Relaxed structures from a DFT study of Si substituting for Mo at the coincidence interface of tetragonal MoSi2(110) with two sheets of graphene

They can include metastable forms and reference structures, such as a clean host or a free molecule. Learned potentials proposed many of the starting structures, and made any amorphous part.

A slab (C52Mo23Si49), relaxed in r2SCAN+rVV10 with the first 38 atoms held:
124
Lattice="9.0194 0 0 4.4882 7.8234 0 0 0 30.99" pbc="T T F"
C 7.858 0.377 9.85
C 2.656 0.578 9.848
C 1.267 0.98 9.848
C 7.508 1.781 9.849
C 9.935 2.381 9.847
C 8.547 2.784 9.845
C 5.771 3.59 9.845
C 8.198 4.189 9.836
C 6.811 4.592 9.836
C 10.623 4.79 9.837
C 9.237 5.19 9.842
C 11.661 5.792 9.847
C 5.082 1.182 9.855
C 3.694 1.58 9.854
C 6.119 2.185 9.851
C 3.344 2.985 9.873
C 1.954 3.387 9.86
C 4.384 3.991 9.859
C 4.03 5.392 9.86
C 6.461 5.994 9.852
C 5.07 6.396 9.876
C 8.884 6.595 9.87
C 7.495 6.999 9.852
C 11.312 7.197 9.853
C 9.923 7.601 9.871
C 4.717 7.801 9.863
Si 2.821 0.325 13.205
Si 7.336 0.313 13.216
Si 5.017 1.593 13.217
Si 9.534 1.587 13.218
Si 5.071 4.234 13.215
Si 9.578 4.234 13.225
Si 7.263 5.503 13.223
Si 11.767 5.507 13.202
Mo 2.789 2.919 13.265
Mo 7.305 2.905 13.273
Mo 5.035 6.819 13.263
Mo 9.533 6.828 13.267
C 4.014 0.172 6.486
C 2.625 0.574 6.486
C 6.44 0.774 6.486
C 5.052 1.176 6.486
C 8.867 1.376 6.486
C 7.479 1.778 6.486
C 2.274 1.978 6.487
C 9.905 2.379 6.486
C 4.701 2.579 6.487
C 3.313 2.981 6.487
C 7.128 3.181 6.486
C 5.739 3.583 6.486
C 9.554 3.783 6.485
C 8.166 4.185 6.485
C 2.961 4.385 6.487
C 10.592 4.786 6.486
C 5.388 4.987 6.486
C 4 5.388 6.487
C 7.815 5.588 6.486
C 6.426 5.99 6.486
C 10.241 6.19 6.487
C 8.853 6.592 6.487
C 12.668 6.792 6.487
C 11.28 7.194 6.487
C 6.075 7.394 6.487
C 4.687 7.796 6.487
Si 1.679 2.271 15.431
Si 6.191 2.269 15.429
Si 3.898 3.556 15.431
Si 8.409 3.554 15.432
Si 3.922 6.18 15.427
Si 8.432 6.182 15.433
Si 6.141 7.465 15.426
Si 10.652 7.465 15.43
Mo 3.92 0.958 15.476
Mo 8.432 0.954 15.478
Mo 6.165 4.867 15.48
Mo 10.676 4.868 15.478
Si 2.802 0.308 17.7
Si 7.314 0.307 17.714
Si 5.04 1.605 17.7
Si 9.549 1.604 17.714
Mo 2.788 2.914 17.727
Mo 7.301 2.913 17.72
Si 5.047 4.221 17.715
Si 9.559 4.221 17.715
Si 7.284 5.514 17.715
Si 11.793 5.515 17.715
Mo 5.031 6.822 17.72
Mo 9.543 6.822 17.726
Si 6.193 2.271 19.946
Si 6.138 7.464 19.945
Mo 3.922 0.956 19.968
Mo 8.431 0.956 19.983
Si 1.668 2.267 19.976
Si 3.906 3.563 19.976
Si 8.416 3.559 19.98
Mo 6.166 4.867 19.983
Mo 10.675 4.868 20.003
Si 3.916 6.176 19.979
Si 8.425 6.172 19.976
Si 10.664 7.469 19.976
Si 2.78 0.295 22.134
Si 5.063 1.617 22.134
Mo 7.28 2.901 22.223
Mo 5.051 6.834 22.223
Si 7.325 0.305 22.267
Si 9.538 1.607 22.267
Mo 2.805 2.884 22.259
Si 5.051 4.232 22.267
Si 9.56 4.222 22.255
Si 7.281 5.503 22.267
Si 11.791 5.513 22.255
Mo 9.527 6.851 22.259
Si 3.922 0.956 24.256
Mo 8.431 0.956 24.409
Mo 6.166 4.867 24.409
Mo 10.675 4.868 24.386
Si 6.255 2.307 24.52
Si 8.393 3.546 24.531
Si 3.939 6.189 24.531
Si 6.077 7.428 24.52
Si 1.601 2.364 24.56
Si 3.856 3.67 24.56
Si 8.476 6.065 24.56
Si 10.731 7.371 24.56
